Relaxed surfaces of PtAgCoO4 (Imma)

Miller indices refer to the conventional cell with roughly a = 6.3 Å, b = 5.8 Å, c = 8.6 Å. A slab's termination, or an adsorbate's site, needn't be the most stable one. Unless it was free, the lattice is the bulk crystal's, which may come from another functional.

A (011) slab (12 Ag, 12 Co, 48 O and 12 Pt atoms), relaxed in r2SCAN:
84
Lattice="6.1012 0 0 -0.5969 10.8904 0 0 0 28.8117" pbc="T T F"
Co 1.368 0.878 7.423
Ag 0.959 4.422 8.033
Ag 3.678 9.704 8.094
O 0.044 0.04 8.335
O 2.647 0.152 8.432
O 1.281 2.324 8.46
O 2.766 5.449 8.569
O 5.405 5.541 8.624
O 4.066 7.761 8.595
O 0.855 7.999 8.648
O 4.164 2.612 8.662
Co 2.752 1.723 9.606
Pt 5.748 1.708 9.59
Pt 4.107 4.435 9.622
Pt 2.455 7.124 9.605
Co 5.483 7.114 9.59
Pt 0.766 9.815 9.575
O 1.276 0.793 10.482
O 4.05 6.253 10.557
O 4.166 1.111 10.697
O 2.851 3.208 10.741
O 0.831 6.564 10.732
O -0.454 8.692 10.703
O 5.4 3.284 10.794
O 2.03 8.8 10.771
Ag 1.166 4.5 11.26
Ag 3.942 9.909 11.268
Co 4.102 2.523 12.008
Co 0.766 7.981 11.996
Ag 0.933 0.577 12.718
Ag 3.688 6.017 12.778
O 2.825 1.736 13.224
O 5.588 7.191 13.215
O 5.341 1.819 13.285
O 4.038 3.934 13.286
O 1.991 7.276 13.284
O 0.689 9.398 13.286
O 0.82 4.252 13.49
O 3.573 9.707 13.483
Pt 4.1 0.645 14.406
Pt 2.421 3.364 14.409
Co 5.478 3.363 14.408
Pt 0.751 6.091 14.406
Co 2.125 8.818 14.404
Pt 5.182 8.817 14.402
O 4.029 2.474 15.329
O 0.682 7.929 15.322
O 0.812 2.783 15.526
O 5.612 4.905 15.527
O 3.565 8.247 15.526
O 2.262 10.362 15.527
O 2.015 4.99 15.597
O 4.778 10.445 15.588
Ag 3.915 6.164 16.033
Ag 1.165 0.713 16.093
Co 0.736 4.201 16.816
Co 3.501 9.659 16.804
Ag 3.66 2.272 17.543
Ag 0.336 7.681 17.552
O 5.573 3.381 18.04
O 2.202 8.897 18.018
O 4.034 0.179 18.114
O 1.956 3.489 18.108
O 0.671 5.617 18.08
O 4.752 8.973 18.07
O 0.822 0.497 18.329
O 3.553 5.928 18.254
Pt 0.735 2.366 19.237
Co 2.119 5.067 19.222
Pt 5.147 5.057 19.207
Pt 3.496 7.746 19.189
Pt 1.855 10.473 19.222
Co 4.851 10.458 19.206
O 0.647 4.182 20.164
O 3.537 4.42 20.216
O 2.198 6.64 20.188
O 4.837 6.732 20.243
O 3.439 9.569 20.15
O 5.552 1.138 20.38
O 0.221 9.857 20.352
O 2.054 1.251 20.477
Ag 3.924 2.477 20.718
Ag 0.542 7.759 20.779
Co 0.73 0.413 21.389

A (011) slab (6 Ag, 6 Co, 24 O and 6 Pt atoms), relaxed in r2SCAN with the first 14 atoms held:
42
Lattice="6.1012 0 0 -2.7521 5.4452 0 0 0 28.0578" pbc="T T F"
Co 1.994 2.526 12.004
Ag 5.167 0.574 12.758
O 3.272 1.74 13.222
O 0.762 1.825 13.286
O 2.064 3.942 13.286
O -0.821 4.258 13.484
Pt 2.001 0.645 14.406
Co 0.625 3.368 14.406
Pt 3.676 3.368 14.406
O 2.072 2.478 15.328
O -0.813 2.794 15.526
O 0.489 4.911 15.526
O -2.022 4.996 15.59
Ag 4.937 0.716 16.054
Co 4.764 0.822 7.414
Ag -0.913 4.314 7.923
O 0 0 8.394
O 3.452 0.125 8.46
O 4.795 2.308 8.46
O 1.92 2.572 8.631
Pt 0.334 1.688 9.582
Co 3.343 1.696 9.59
Pt 1.993 4.386 9.582
O 4.812 0.793 10.496
O 1.926 1.108 10.698
O 3.229 3.227 10.698
O 0.711 3.315 10.762
Ag -1.176 4.476 11.286
Co -0.745 4.21 16.83
Ag 2.431 2.258 17.54
O 0.535 3.423 18.038
O 2.058 0.186 18.089
O 4.112 3.524 18.089
O 5.263 0.515 18.276
Pt -0.767 2.337 19.226
Co -2.15 5.075 19.228
Pt 0.917 5.076 19.226
O 0.521 1.163 20.234
O 3.903 1.352 20.226
O -0.688 4.176 20.154
O 2.546 4.456 20.234
Ag 2.063 2.484 20.416

A (001) slab (6 Ag, 6 Co, 24 O and 6 Pt atoms), relaxed in r2SCAN with the first 14 atoms held:
42
Lattice="5.7801 0 0 0 6.3927 0 0 0 26.2374" pbc="T T F"
Ag 4.335 3.196 11.519
O 1.445 1.243 12.178
O 1.445 5.15 12.178
Co 0 0 12.323
Co 2.89 0 12.323
O 4.335 1.243 12.469
O 4.335 5.15 12.469
Ag 1.445 3.196 13.127
O 3.068 0 14.247
O 5.602 0 14.247
Pt 4.335 1.598 14.483
Pt 4.335 4.795 14.483
O 3.068 3.196 14.718
O 5.602 3.196 14.718
Ag 1.445 0 7.4
O 4.335 2.034 7.955
O 4.335 4.359 7.955
O 1.445 1.965 8.144
Co 2.944 3.196 8.145
Co 5.726 3.196 8.145
O 1.445 4.428 8.144
Ag 4.335 0 8.248
O 0.192 3.196 9.969
O 2.698 3.196 9.969
Pt 1.445 1.58 10.176
Pt 1.445 4.813 10.176
O 0.164 0 10.383
O 2.726 0 10.383
Ag 1.445 0 15.82
O 4.335 1.941 16.499
O 4.335 4.452 16.499
Co 2.899 3.196 16.654
Co 5.771 3.196 16.654
O 1.445 1.981 16.766
O 1.445 4.411 16.766
Ag 4.335 0 17.593
O 0.167 3.196 18.556
O 2.723 3.196 18.556
Pt 1.445 1.579 18.724
Pt 1.445 4.813 18.724
O 0.263 0 18.994
O 2.627 0 18.994

A (013) slab (8 Ag, 8 Co, 32 O and 8 Pt atoms), relaxed in r2SCAN with the first 19 atoms held:
56
Lattice="6.3927 0 0 -3.1963 9.6864 0 0 0 25.5605" pbc="T T F"
Co 0 0 11.141
O 1.243 1.358 11.656
O 5.15 1.358 11.656
O 3.196 6.401 11.654
O 0 6.191 12.076
Co 0 2.587 12.43
Ag 3.196 4.239 12.355
Pt -1.598 7.43 12.43
Pt 1.598 7.43 12.43
Ag 3.196 0.935 12.505
O 3.196 8.669 12.784
O -1.243 3.815 13.205
O 1.243 3.815 13.205
O 0 8.459 13.206
Co 0 5.174 13.719
O 0 1.888 14.232
O -1.243 6.532 14.233
O 1.243 6.532 14.233
O 3.196 1.678 14.653
Ag 0 3.799 7.589
O 1.91 3.321 8.184
O 4.483 3.321 8.184
Co 3.196 4.505 8.754
O 2.026 5.874 9.17
O 4.367 5.874 9.17
O 3.196 1.146 9.35
O 0 1.03 9.492
Ag 0 5.7 9.65
Ag 0 8.653 9.669
Pt 1.599 2.258 9.867
Pt 4.794 2.258 9.867
Co 3.196 7.017 9.943
O 3.196 3.476 10.271
O 0 3.341 10.631
O -1.946 8.314 10.618
O 1.946 8.314 10.618
Ag 3.196 9.382 14.922
Pt 1.574 2.928 14.985
Pt 4.818 2.928 14.985
Co 0 7.756 15.017
Ag 3.196 6.26 15.227
O 0 4.166 15.373
O 3.196 3.991 15.731
O -1.206 9.016 15.723
O 1.206 9.016 15.723
Co 3.196 0.617 16.292
O 1.902 2.018 16.826
O 4.49 2.018 16.826
O 0 7.031 16.777
Co 3.196 3.159 17.355
O 3.196 6.819 17.414
Pt -1.621 8.049 17.578
Pt 1.621 8.049 17.578
Ag 0 1.302 17.721
O 0 9.322 17.912
O 3.196 8.97 18.424

A (110) slab (12 Ag, 12 Co, 48 O and 12 Pt atoms), relaxed in r2SCAN:
84
Lattice="8.6384 0 0 0 8.6183 0 0 0 27.2622" pbc="T T F"
Ag 5.06 1.131 7.484
O 0.151 0.128 8.107
O 4.524 4.419 8.132
O 6.138 6.097 8.134
O 1.831 1.737 8.165
Co 0.019 1.98 8.374
O 6.736 2.123 8.418
Pt 6.469 4.206 8.396
Co 4.289 6.231 8.369
O 2.359 6.336 8.449
Pt 2.049 8.421 8.395
O 8.53 3.876 8.532
O 4.116 8.128 8.494
Ag 3.377 2.905 9.061
Ag 7.749 7.167 9.137
O 8.512 1.992 10.201
O 4.2 6.302 10.198
O 6.77 3.74 10.345
O 2.446 8.033 10.349
Pt 6.491 1.723 10.426
Co 0.03 3.888 10.424
Pt 2.174 6.015 10.435
Co 4.34 8.193 10.417
O 6.263 8.31 10.535
O 4.47 1.484 10.626
O 1.952 3.989 10.556
O 0.164 5.791 10.647
Ag 0.823 0.536 11.522
Ag 5.142 4.846 11.532
O 0.167 3.93 12.34
O 4.49 8.24 12.313
O 6.257 1.389 12.428
Co 4.333 1.511 12.547
O 1.936 5.683 12.464
Pt 2.176 3.657 12.566
Co 0.02 5.82 12.558
Pt 6.501 7.974 12.554
O 2.416 1.621 12.691
O 6.736 5.946 12.68
O 4.186 3.392 12.798
O 8.511 7.709 12.806
Ag 7.858 2.468 13.639
Ag 3.539 6.791 13.623
O 4.192 1.55 14.456
O 8.505 5.866 14.464
O 2.417 3.313 14.582
O 6.735 7.638 14.571
Pt 2.182 1.285 14.708
Co 4.339 3.439 14.705
Pt 6.496 5.602 14.696
Co 0.014 7.748 14.716
O 6.255 3.576 14.799
O 1.937 7.87 14.834
O 0.171 1.019 14.949
O 4.486 5.329 14.922
Ag 5.142 0.104 15.74
Ag 0.823 4.412 15.73
O 4.483 3.468 16.615
O 0.151 7.775 16.636
O 1.943 0.949 16.727
O 6.271 5.27 16.706
Co 0.021 1.065 16.845
Pt 6.493 3.244 16.827
Co 4.35 5.371 16.838
Pt 2.172 7.535 16.836
O 6.765 1.226 16.913
O 2.451 5.518 16.918
O 8.519 2.957 17.065
O 4.193 7.266 17.061
Ag 3.43 2.092 18.125
Ag 7.697 6.354 18.201
O 4.21 5.382 18.73
O 8.435 1.131 18.768
O 6.678 2.923 18.813
O 2.417 7.136 18.844
Pt 6.368 0.838 18.867
Co 8.608 3.028 18.894
Pt 2.15 5.053 18.866
Co 4.338 7.279 18.888
O 1.819 3.162 19.128
O 0.205 4.84 19.13
O 6.15 7.522 19.097
O 4.47 0.512 19.155
Ag 0.741 8.127 19.778
